Relaxed structures: amorphous SiO2/HfO2 with an oxide layer of 75% Nd and 25% Ge

Each slab has the added oxide between SiO2 below and HfO2 above. Learned potentials melted, quenched and relaxed it. DFT then relaxed only its middle, for up to 12 steps.

A slab (Ge2Hf24Nd6O109Si24), relaxed in r2SCAN:
165
Lattice="10.5 0 0 0 10.5 0 0 0 30" pbc="T T F"
O 3.78 10.468 5.496
O 1.109 0.936 5.575
O 9.047 0.356 5.786
O 6.567 9.819 5.755
O 8.426 7.992 5.913
Si 2.573 0.771 6.256
Si 8.095 9.594 6.287
Si 10.237 1.318 6.41
O 10.096 2.97 6.42
O 6.473 6.124 6.412
Si 5.128 10.182 6.42
O 3.135 2.263 6.594
O 8.878 5.301 6.659
Si 7.968 6.648 6.769
O 5.051 3.951 6.94
O 5.435 1.147 7.102
O 4.681 8.892 7.305
Si 4.541 2.48 7.39
Si 9.962 4.317 7.382
Si 5.628 5.337 7.563
O 0.673 5.413 7.662
O 2.347 10.496 7.691
O 8.275 9.634 7.9
O 10.433 0.871 7.965
O 2.32 7.533 8.08
O 4.578 6.407 8.17
O 7.896 7.128 8.338
Si 3.906 7.888 8.319
O 10.276 7.886 8.543
Si 0.96 6.769 8.556
Si 1.273 0.52 8.796
O 9.624 3.639 8.829
O 6.603 4.826 8.761
Si 8.754 8.41 8.852
O 4.354 2.448 8.997
O 1.918 1.773 9.636
O 4.02 8.807 9.639
O 0.82 9.942 9.924
Si 3.211 2.631 10.116
O 1.204 6.272 10.129
O 2.849 4.204 10.283
O 8.371 8.736 10.347
Si 9.407 3.545 10.41
Si 6.687 4.949 10.396
O 8.884 2.032 10.796
O 8.191 4.553 10.829
O 6.397 6.464 10.881
Si 2.41 5.577 11.001
O 3.558 6.735 10.979
Si 3.738 8.343 11.143
O 5.662 4.003 11.25
O 0.186 3.934 11.273
O 3.911 2.101 11.501
Si 0.948 9.661 11.518
O 2.437 9.074 11.744
Si 8.641 8.847 11.92
O 5.124 8.586 11.957
Si 8.202 1.459 12.144
O 6.613 1.754 12.143
O 10.271 8.606 12.096
Si 5.287 2.706 12.171
Si 6.106 7.302 12.236
O 8.356 10.369 12.337
O 0.698 0.508 12.352
O 2.469 5.367 12.682
O 7.596 7.861 12.699
O 5.195 6.385 13.241
O 8.923 2.097 13.485
Nd 10.488 4.078 13.455
Si 3.584 6.263 13.681
O 5.023 2.891 13.757
O 2.949 7.677 14.019
Hf 0.182 0.662 14.241
O 8.296 4.916 14.199
O 1.061 2.409 14.625
O 1.602 10.018 14.851
O 3.728 5.382 15.03
O 0.225 5.787 14.96
O 6.162 9.751 15.011
Nd 7.147 3.057 15.127
O 9.281 9.869 15.096
Nd 3.24 2.575 15.357
Nd 0.707 7.991 15.506
Ge 9.074 5.626 15.63
Nd 3.952 9.241 15.637
Ge 7.642 9.992 15.839
O 5.605 4.145 16.314
O 8.938 7.213 16.342
O 7.788 1.168 16.542
Si 4.359 5.139 16.539
O 3.392 0.734 16.585
O 8.815 4.136 16.561
O 2.543 7.72 16.705
O 3.114 4.157 16.988
O 7.535 9.258 17.457
O 4.607 6.261 17.687
O 7.492 5.877 18.326
O 4.426 9.321 18.297
O 1.717 2.233 18.436
O 9.759 9.395 18.435
Hf 8.438 0.467 18.518
O 9.405 2.258 18.512
O 10.012 5.858 18.456
Hf 8.555 7.577 18.48
O 1.868 9.419 18.498
O 4.336 2.277 18.565
Hf 8.637 4.237 18.615
Hf 3.014 0.583 18.65
Hf 2.995 7.672 18.658
O 2.324 5.751 18.932
Hf 2.899 3.808 18.982
O 6.907 3.603 19.488
O 6.748 0.57 19.593
O 6.977 8.009 19.723
Nd 5.807 5.857 19.788
Hf 0.331 2.222 20.029
Hf 5.543 9.326 19.98
Hf 5.596 2.261 20.052
Hf 0.617 5.862 20.109
Hf 0.489 9.362 20.054
O 1.558 0.608 20.311
O 1.605 7.667 20.252
O 9.459 0.53 20.442
O 1.464 3.917 20.384
O 9.56 7.555 20.397
O 4.321 7.665 20.382
O 4.266 0.511 20.458
O 4.328 4.003 20.465
O 9.5 4.123 20.464
O 0.159 2.313 22.134
O 5.412 2.313 22.14
O 0.162 5.809 22.132
O 5.411 5.814 22.14
O 0.161 9.31 22.134
O 5.415 9.31 22.138
O 2.886 2.315 22.336
O 8.132 2.314 22.328
O 2.885 5.816 22.334
O 8.134 5.816 22.327
O 2.884 9.317 22.336
O 8.136 9.314 22.328
Hf 4 0.566 22.627
Hf 9.249 0.566 22.616
Hf 4 4.067 22.625
Hf 9.249 4.065 22.614
Hf 3.998 7.567 22.626
Hf 9.25 7.565 22.615
Hf 1.413 2.314 23.72
Hf 6.666 2.312 23.722
Hf 1.412 5.812 23.721
Hf 6.668 5.815 23.721
Hf 1.411 9.314 23.722
Hf 6.668 9.311 23.722
O 0.12 0.564 24.089
O 5.374 0.564 24.097
O 7.815 0.563 24.143
O 0.119 4.065 24.088
O 2.561 4.065 24.148
O 5.373 4.067 24.097
O 7.813 4.065 24.14
O 0.119 7.565 24.089
O 2.558 7.565 24.149
O 5.372 7.569 24.096
O 7.816 7.563 24.145
O 2.56 0.565 24.151

A slab (Ge2Hf24Nd6O109Si24), relaxed in r2SCAN:
165
Lattice="10.5 0 0 0 10.5 0 0 0 29" pbc="T T F"
O 0.8 4.905 5.207
O 2.121 7.28 5.19
O 3.674 9.359 5.496
O 4.831 1.484 5.6
O 0.813 2.128 5.552
O 10.127 7.461 5.562
O 3.021 3.514 5.667
Si 0.868 6.426 5.774
O 6.137 9.443 5.831
Si 1.425 3.586 5.955
O 0.05 10.174 5.965
Si 4.831 10.38 6.074
Si 3.241 7.932 6.162
O 5.405 4.219 6.34
O 4.287 6.705 6.347
Si 4.372 2.923 6.356
Si 9.913 8.779 6.515
O 6.742 6.724 6.583
Si 0.687 0.964 6.702
O 8.355 8.876 6.745
Si 6.857 8.357 6.827
Si 5.452 5.758 6.954
O 2.126 0.716 7.444
O 1.055 6.288 7.393
O 1.073 3.748 7.53
O 2.691 8.242 7.68
O 4.603 10.493 7.667
O 10.264 1.556 7.925
O 4.023 2.496 7.899
O 0.096 8.623 7.977
Si 3.498 0.993 8.297
Si 1.317 7.613 8.283
O 6.269 8.581 8.313
O 5.309 5.519 8.56
Si 0.381 2.865 8.685
O 9.575 3.454 9.356
O 7.861 5.289 9.474
O 3.204 0.65 9.82
Si 6.362 5.709 9.808
O 1.339 7.256 9.849
Si 5.696 8.625 9.85
O 1.511 2.637 9.882
O 0.506 0.329 10.395
Si 8.907 4.454 10.427
O 6.39 7.215 10.438
O 4.202 8.374 10.368
O 6.209 10.024 10.538
O 8.333 1.009 10.611
Si 1.883 1.18 10.589
O 10.188 5.364 10.863
O 5.653 4.845 10.989
O 5.814 2.173 11.071
Si 6.814 0.87 11.179
Si 0.667 6.598 11.182
Si 9.775 0.825 11.361
O 8.166 3.832 11.662
Nd 4.126 6.677 11.924
O 10.291 7.73 11.929
Si 5.468 3.529 11.976
O 1.875 5.946 12.024
O 2.302 1.311 12.119
O 10.189 2.147 12.168
O 3.954 3.897 12.514
O 9.625 10.195 12.49
Nd 1.531 3.609 12.621
O 7.049 0.741 12.809
Si 9.617 8.693 13.022
O 6.258 3.53 13.395
O 5.894 6.824 13.461
O 8.075 8.486 13.462
Nd 3.159 10.191 13.622
Nd 8.431 2.769 13.691
O 3.457 7.943 13.718
O 4.689 1.343 13.879
O 8.587 6.142 13.872
Si 6.053 0.503 14.096
O 10.345 4.092 14.101
Si 7.342 7.158 14.093
O 5.566 9.495 14.222
O 0.165 8.694 14.29
O 2.31 3.058 14.769
Nd 4.619 3.485 15.014
O 1.535 0.524 15.071
Ge 9.477 5.218 15.078
Hf 4.738 7.824 15.245
O 6.868 1.158 15.341
Ge 0.209 9.848 15.576
O 8.103 4.257 15.656
O 6.879 7.307 15.674
O 4.155 5.892 15.801
O 9.487 0.545 15.913
Si 2.031 1.918 15.872
O 10.412 6.193 16.16
O 3.768 9.303 16.249
O 3.555 1.685 16.433
O 1.025 2.13 17.107
O 0.665 9.177 17.104
Hf 7.437 0.487 17.191
Nd 7.14 5.603 17.394
O 5.278 4.095 17.462
O 5.964 9.563 17.616
O 2.056 4.39 17.721
Hf 4.105 0.218 17.763
Hf 3.755 5.576 17.758
O 8.815 9.686 17.855
O 9.228 4.832 18.049
Hf 0.544 5.772 18.015
Hf 10.488 0.591 18.09
O 5.907 1.485 18.124
O 2.359 7 18.102
O 8.668 1.788 18.169
O 2.129 0.103 18.343
O 5.17 6.832 18.268
Hf 1.855 8.726 19.036
O 7.539 7.183 19.076
Hf 5.377 3.079 19.237
O 0.14 7.325 19.199
O 3.698 1.901 19.277
Hf 2.018 3.008 19.26
Hf 9.165 3.342 19.322
Hf 5.827 8.417 19.275
Hf 8.983 8.464 19.382
O 3.915 9.298 19.512
O 0.306 1.988 19.569
O 7.223 4.038 19.652
O 3.813 4.477 19.698
O 0.459 4.505 19.785
O 0.181 9.796 19.78
O 7.314 9.695 19.906
O 2.055 3.261 21.407
O 5.552 3.263 21.409
O 9.054 3.257 21.412
O 2.054 8.509 21.423
O 5.553 8.51 21.424
O 9.053 8.506 21.422
O 2.055 0.535 21.611
O 5.557 0.535 21.613
O 9.055 0.53 21.616
O 2.054 5.787 21.608
O 5.56 5.787 21.613
O 9.057 5.785 21.609
Hf 0.305 4.673 21.893
Hf 3.805 4.675 21.893
Hf 7.307 4.673 21.897
Hf 0.306 9.921 21.907
Hf 3.805 9.922 21.907
Hf 7.304 9.92 21.909
Hf 2.056 2.011 22.993
Hf 5.556 2.011 22.994
Hf 9.056 2.006 22.995
Hf 2.056 7.254 23.003
Hf 5.557 7.256 23.004
Hf 9.057 7.253 23.003
O 0.306 0.863 23.425
O 3.806 0.864 23.424
O 7.306 0.862 23.429
O 0.308 3.301 23.364
O 3.802 3.303 23.364
O 7.301 3.3 23.366
O 0.305 6.107 23.424
O 3.805 6.108 23.423
O 7.311 6.107 23.427
O 0.306 8.548 23.379
O 3.804 8.548 23.379
O 7.301 8.547 23.38

A slab (Ge2Hf24Nd6O109Si24), relaxed in r2SCAN:
165
Lattice="10.5 0 0 0 10.5 0 0 0 29" pbc="T T F"
O 8.537 1.519 5.057
O 7.627 9.33 5.094
O 7.318 6.586 5.159
O 8.149 4.062 5.332
O 9.685 7.836 5.29
O 0.241 3.421 5.4
O 1.026 5.926 5.564
Si 9.214 2.897 5.716
O 5.529 4.662 5.704
Si 8.112 7.9 5.724
Si 7.677 0.293 5.788
Si 7.079 5.138 5.894
O 2.837 4.144 5.951
Si 0.442 7.311 6.142
O 6.146 0.677 6.222
Si 1.261 4.443 6.201
O 1.574 8.473 6.408
Si 4.309 4.074 6.63
O 4.557 2.524 6.942
O 8.451 0.153 7.206
O 9.367 2.627 7.314
O 7.882 7.853 7.345
Si 5.653 1.527 7.541
O 7.405 5.312 7.486
O 10.353 6.924 7.593
O 3.285 7.091 7.706
O 0.984 4.418 7.821
Si 2.449 8.462 7.792
Si 8.473 1.536 8.074
O 7.002 2.208 8.144
O 4.376 4.827 8.065
O 3.362 9.729 8.139
Si 7.291 6.694 8.334
O 5.745 7.101 8.482
Si 4.351 6.326 8.64
O 5.225 0.644 8.818
Si 9.852 6.728 9.188
O 1.734 8.358 9.266
Si 0.994 4.209 9.4
Si 4.015 10.328 9.499
O 8.961 1.234 9.553
O 8.262 6.54 9.558
O 0.581 2.725 9.77
O 10.461 5.377 9.862
O 4.064 6.405 10.19
O 10.11 7.878 10.301
O 3.153 0.892 10.384
O 2.283 4.516 10.366
O 4.336 9.117 10.545
Si 9.813 2.099 10.616
Si 1.133 8.148 10.75
Si 2.973 5.769 11.154
O 9.127 3.273 11.408
O 1.766 6.809 11.458
O 10.465 0.98 11.558
Si 3.586 1.237 11.938
O 1.196 9.243 11.903
O 4.041 2.761 12.059
Si 4.897 9.185 12.117
O 6.23 8.333 12.194
O 4.867 0.322 12.352
O 3.83 5.473 12.471
Si 0.86 0.173 12.581
Nd 0.019 4.533 12.711
O 2.288 0.881 12.877
Nd 6.63 6.309 13.149
Ge 3.942 3.929 13.382
O 3.886 8.636 13.355
O 8.522 4.983 13.762
O 10.444 0.057 13.945
O 8.416 7.603 13.897
O 2.347 3.723 13.987
O 5.553 4.112 14.027
O 10.348 2.735 14.083
O 0.374 6.119 14.427
O 8.104 1.295 14.608
Si 9.711 1.385 14.649
Si 4.495 8.497 14.896
Ge 9.162 6.356 15.048
O 4.994 6.881 14.983
O 5.783 9.39 15.129
Nd 7.98 9.45 15.235
Nd 7.386 3.632 15.47
O 7.273 6.106 15.593
Nd 1.095 3.412 15.991
O 3.421 8.544 16.149
O 10.077 1.348 16.228
Nd 1.559 7.047 16.159
O 9.559 7.83 16.223
O 9.472 4.853 16.266
Si 5.853 6.363 16.318
O 2.554 5.028 16.453
O 5.452 4.894 16.782
O 5.747 7.345 17.599
O 8.075 9.952 17.707
O 2.626 2.761 17.842
O 7.952 3.114 17.786
Hf 3.795 4.556 17.999
O 5.147 2.837 18.077
O 0.004 3.067 18.137
O 0.358 6.569 18.111
O 0.033 9.979 18.138
O 2.742 10.161 18.073
O 5.28 10.19 18.081
Hf 9.341 1.209 18.211
O 8.187 6.503 18.186
O 3.182 6.633 18.209
Hf 9.319 8.248 18.343
Hf 3.994 8.514 18.276
Hf 9.247 4.782 18.402
Hf 3.949 1.249 18.556
Hf 6.605 3.058 19.47
Hf 6.654 6.568 19.549
Hf 6.694 10.049 19.498
O 7.784 1.292 19.564
Hf 1.369 3.007 19.629
Hf 1.385 10.043 19.62
O 2.542 4.663 19.67
Hf 1.619 6.543 19.67
O 7.765 4.719 19.826
O 5.254 4.941 19.754
O 2.572 8.379 19.822
O 7.809 8.366 19.768
O 2.54 1.324 20.004
O 10.477 1.284 19.976
O 0.03 4.808 20.049
O 0.041 8.256 20.047
O 5.261 8.278 19.955
O 5.293 1.293 20.087
O 1.155 3.047 21.694
O 6.403 3.051 21.674
O 1.154 6.551 21.697
O 6.401 6.556 21.676
O 1.155 10.053 21.695
O 6.401 10.062 21.672
O 9.128 3.048 21.881
O 3.874 3.054 21.878
O 3.872 6.555 21.874
O 9.128 6.552 21.884
O 3.872 10.055 21.875
O 9.128 10.051 21.88
Hf 4.991 1.305 22.156
Hf 10.246 1.3 22.176
Hf 4.99 4.805 22.157
Hf 10.243 4.8 22.179
Hf 4.989 8.306 22.155
Hf 10.244 8.303 22.178
Hf 7.651 3.05 23.262
Hf 2.41 3.051 23.276
Hf 2.41 6.552 23.276
Hf 7.651 6.553 23.263
Hf 2.41 10.053 23.277
Hf 7.651 10.053 23.261
O 6.359 1.309 23.633
O 6.358 4.807 23.63
O 6.359 8.312 23.626
O 1.115 1.304 23.653
O 3.559 1.301 23.694
O 8.801 1.299 23.695
O 1.113 4.802 23.653
O 3.557 4.804 23.691
O 8.797 4.799 23.694
O 1.114 8.304 23.654
O 3.558 8.302 23.693
O 8.799 8.303 23.696

A slab (Ge2Hf24Nd6O109Si24), relaxed in r2SCAN:
165
Lattice="10.5 0 0 0 10.5 0 0 0 29" pbc="T T F"
O 0.289 7.352 5.143
O 8.168 8.371 5.141
O 7.539 0.433 5.301
O 2.95 8.216 5.348
O 5.524 9.154 5.272
O 8.546 5.795 5.351
O 7.878 3.098 5.677
Si 9.219 7.242 5.676
Si 7.068 9.426 5.743
O 3.415 0.221 6.003
O 10.325 4.081 6.048
Si 4.06 9.236 6.002
O 9.895 1.526 6.07
Si 1.636 7.568 6.069
Si 8.265 1.59 6.178
O 1.94 2.366 6.196
Si 8.732 4.411 6.169
Si 0.412 2.685 6.613
O 2.099 6.208 6.842
Si 2.875 1.327 7.047
O 9.375 7.399 7.293
O 1.203 8.597 7.259
O 7.112 9.356 7.375
O 4.313 8.902 7.553
O 4.19 2.051 7.693
O 8.316 4.594 7.713
O 7.849 1.303 7.757
O 9.588 9.929 8.007
Si 10.303 8.498 8.056
O 1.874 0.763 8.237
O 0.317 2.795 8.241
O 5.764 4.244 8.242
O 3.12 4.274 8.267
Si 2.657 5.803 8.316
Si 8.041 10.284 8.342
Si 4.426 3.384 8.595
O 3.954 6.67 8.772
Si 7.246 4.42 8.919
Si 4.226 8.242 9.022
Si 1.02 1.731 9.246
O 1.413 5.886 9.353
O 10.46 8.045 9.593
O 7.542 10.215 9.848
O 7.51 3.094 9.86
O 5.578 8.522 9.887
O 7.376 5.655 9.994
O 3.02 8.747 9.959
O 0.151 0.687 10.13
O 4.508 3.019 10.144
O 1.78 2.604 10.375
Si 0.541 6.754 10.403
O 5.13 0.51 10.729
Si 6.202 9.781 10.671
O 9.786 5.959 11.04
Si 4.731 1.957 11.329
Si 8.216 5.803 11.424
Si 7.519 2.884 11.463
Si 2.635 8.46 11.533
Si 0.496 0.168 11.624
O 1.531 7.253 11.57
O 8.405 1.631 11.894
O 1.828 9.826 11.89
Si 1.937 2.618 12.005
O 6.011 2.633 12.118
O 7.96 4.298 12.149
O 9.749 9.794 12.13
O 6.812 9.594 12.165
O 3.436 1.99 12.264
O 7.55 6.745 12.535
O 3.836 8.178 12.526
Ge 8.23 0.05 12.644
O 0.816 1.503 12.573
O 1.784 4.031 12.686
Nd 5.878 5.058 13.459
O 8.362 10.401 14.309
O 4.161 0.443 14.554
O 4.23 3.993 14.809
Nd 1.952 4.662 14.775
O 9.988 6.834 14.827
Nd 7.959 7.957 14.762
Nd 4.073 8.638 14.795
O 7.059 4.028 15.003
O 5.882 6.557 15.099
Nd 0.362 0.769 15.18
O 2.381 6.886 15.229
O 2.019 2.362 15.337
O 9.327 2.401 15.375
Hf 3.978 2.023 15.566
O 6.188 9.267 15.705
Ge 7.695 2.615 15.848
O 2.078 9.522 15.919
Hf 0.73 7.76 15.969
O 9.635 9.228 16.135
O 6.135 1.806 16.173
Nd 5.831 4.912 16.897
Hf 6.071 10.306 17.281
O 4.099 0.817 17.433
O 7.917 3.521 17.422
O 3.797 3.39 17.533
O 8.019 6.125 17.457
O 0.391 6.383 17.455
O 7.942 0.837 17.582
O 0.623 0.888 17.587
O 3.626 5.747 17.676
O 1.141 3.991 17.759
O 4.397 8.752 17.829
Hf 9.577 4.789 17.899
O 0.772 8.872 17.942
Hf 2.565 9.869 17.953
Hf 9.387 9.881 18.063
O 7.39 8.929 18.175
Si 2.667 4.451 18.365
Hf 0.792 2.13 19.148
Hf 4.343 2.095 19.132
Hf 7.704 2.149 19.128
Hf 4.046 7.165 19.07
Hf 7.783 7.229 19.104
O 9.559 3.231 19.24
O 5.986 3.259 19.15
Hf 0.706 7.347 19.236
O 5.92 6.373 19.407
O 5.964 0.701 19.492
O 2.505 8.383 19.482
O 9.455 8.387 19.486
O 2.468 0.695 19.557
O 2.6 3.27 19.595
O 2.315 5.77 19.579
O 9.487 5.855 19.603
O 9.518 0.725 19.66
O 0.717 1.813 21.261
O 4.217 1.818 21.263
O 7.713 1.815 21.261
O 0.719 7.063 21.259
O 4.21 7.066 21.257
O 7.716 7.064 21.259
O 0.716 4.535 21.448
O 0.716 9.787 21.45
O 4.215 4.54 21.452
O 7.717 4.538 21.453
O 4.216 9.792 21.453
O 7.716 9.788 21.451
Hf 2.467 0.408 21.744
Hf 5.967 0.409 21.745
Hf 9.467 0.406 21.743
Hf 2.465 5.657 21.741
Hf 5.966 5.656 21.74
Hf 9.468 5.655 21.741
Hf 0.716 3.071 22.843
Hf 4.215 3.072 22.845
Hf 7.716 3.07 22.844
Hf 0.716 8.32 22.842
Hf 4.214 8.32 22.841
Hf 7.715 8.321 22.841
O 2.466 1.78 23.216
O 5.967 1.781 23.218
O 9.465 1.779 23.213
O 2.465 7.029 23.215
O 5.962 7.03 23.208
O 9.468 7.029 23.211
O 2.464 4.222 23.27
O 5.965 4.222 23.27
O 9.467 4.221 23.271
O 2.465 9.471 23.271
O 5.966 9.471 23.27
O 9.465 9.47 23.27

A slab (Ge2Hf24Nd6O109Si24), relaxed in r2SCAN:
165
Lattice="10.5 0 0 0 10.5 0 0 0 29" pbc="T T F"
O 8.62 4.161 5.113
O 5.714 4.137 5.306
O 0.747 5.16 5.271
O 2.702 7.331 5.399
O 5.277 7.773 5.585
O 3.892 2.138 5.733
O 7.341 6.293 5.722
Si 7.195 4.681 5.784
Si 10.064 4.243 5.933
O 3.81 9.864 5.91
O 3.202 4.806 6.022
Si 2.022 5.938 5.988
Si 4.367 3.67 6.156
Si 3.845 8.242 6.153
O 0.061 2.708 6.282
Si 6.628 7.547 6.439
O 7.486 8.92 6.371
O 9.301 0.423 6.552
Si 3.911 0.792 6.691
Si 8.727 9.537 7.203
O 7.202 4.192 7.322
O 9.757 8.275 7.285
Si 9.943 1.676 7.406
O 9.688 4.899 7.384
O 1.394 6.51 7.371
O 2.667 0.768 7.702
O 5.21 1.019 7.687
O 4.679 3.568 7.745
O 3.847 7.892 7.757
O 6.277 7.185 8.006
Si 0.535 7.675 8.091
Si 8.517 4.153 8.241
O 1.433 8.998 8.335
O 8.979 2.593 8.358
O 0.371 0.977 8.538
Si 1.675 0.043 8.739
Si 5.148 2.332 8.674
O 8.257 10.079 8.653
Si 4.896 7.31 8.864
O 6.513 2.544 9.502
O 4.529 5.929 9.504
O 0.022 7.102 9.525
O 8.116 4.952 9.559
O 5.65 8.763 9.683
O 4.018 2.088 9.859
Si 7.194 9.437 9.858
O 1.999 5.542 10.095
O 2.383 0.068 10.203
Si 3.466 5.645 10.705
Si 0.612 6.129 10.696
O 7.038 0.336 10.817
O 7.937 8.3 10.817
Si 2.999 1.42 10.937
Si 7.115 2.048 10.924
O 10.308 4.725 10.89
Si 8.728 4.578 11.002
O 8.404 3.006 11.238
O 1.614 2.215 11.298
O 3.433 7.113 11.465
O 3.948 4.466 11.617
O 9.859 0.571 11.904
O 8.171 5.731 12.011
O 5.959 6.923 11.977
Si 7.54 7.248 12.038
O 0.608 6.852 12.135
Si 0.498 1.578 12.336
O 6.255 2.29 12.255
O 3.749 1.14 12.38
Si 4.526 7.304 12.634
Nd 5.817 0.135 13.037
Nd 0.089 9.044 13.145
O 4.535 8.789 13.227
O 1.376 0.576 13.348
O 0.193 2.903 13.307
O 7.924 8.022 13.402
Nd 5.01 3.962 13.521
O 4.178 6.275 13.84
Nd 1.734 5.802 14.142
O 2.938 3.521 14.289
Hf 2.777 1.55 14.397
O 1.744 8.049 14.387
O 5.036 1.699 14.702
Si 0.078 3.038 14.928
O 9.315 9.612 14.982
O 9.087 2.387 15.248
O 6.587 4.303 15.367
O 0.063 4.562 15.427
O 6.133 9.867 15.355
Nd 3.814 8.213 15.457
Hf 7.886 8.24 15.533
O 3.142 0.117 15.733
O 1.055 1.968 15.681
Ge 7.688 3.133 15.951
O 9.135 6.769 15.985
O 6.216 7.062 16.025
Ge 5.622 0.846 16.169
O 2.788 6.239 16.228
O 7.183 1.598 16.631
Nd 9.726 0.369 16.814
Hf 6.297 5.575 17.317
O 8.143 4.076 17.408
O 8.177 9.177 17.373
O 4.668 1.372 17.538
Hf 9.717 5.624 17.463
O 4.654 4.174 17.567
O 4.256 9.2 17.561
O 1.126 9.758 17.619
Hf 2.912 0.224 17.768
O 1.08 4.678 17.88
Hf 3.036 5.51 18.01
O 7.818 6.424 18.372
O 4.916 6.535 18.401
O 9.816 2.033 18.604
O 10.212 7.181 18.598
O 2.517 1.902 18.805
Hf 4.773 2.881 19.137
O 2.575 7.161 19.094
Hf 8.189 8.273 19.131
Hf 0.961 3.175 19.204
Hf 4.483 8.255 19.247
Hf 1.036 8.508 19.216
Hf 8.037 2.963 19.293
O 6.468 1.801 19.381
O 6.357 4.295 19.594
O 6.351 9.021 19.635
O 2.909 4.244 19.71
O 9.72 4.351 19.709
O 9.771 9.503 19.722
O 2.862 9.671 19.681
O 1.073 3.104 21.328
O 4.571 3.109 21.325
O 8.08 3.104 21.327
O 1.076 8.353 21.335
O 4.575 8.358 21.333
O 8.084 8.353 21.336
O 1.072 0.381 21.531
O 4.573 0.383 21.525
O 8.076 0.38 21.529
O 1.074 5.632 21.528
O 4.576 5.636 21.52
O 8.077 5.633 21.525
Hf 2.825 4.521 21.809
Hf 6.325 4.522 21.808
Hf 9.826 4.519 21.813
Hf 2.822 9.77 21.818
Hf 6.324 9.771 21.817
Hf 9.825 9.768 21.822
Hf 1.073 1.859 22.916
Hf 4.572 1.859 22.91
Hf 8.074 1.856 22.914
Hf 1.076 7.104 22.92
Hf 4.577 7.106 22.915
Hf 8.079 7.103 22.919
O 2.824 0.713 23.34
O 6.322 0.713 23.338
O 9.822 0.711 23.344
O 2.822 3.154 23.284
O 6.322 3.153 23.279
O 9.823 3.152 23.289
O 2.829 5.959 23.337
O 6.326 5.959 23.336
O 9.825 5.957 23.341
O 2.824 8.402 23.292
O 6.327 8.401 23.289
O 9.829 8.4 23.298
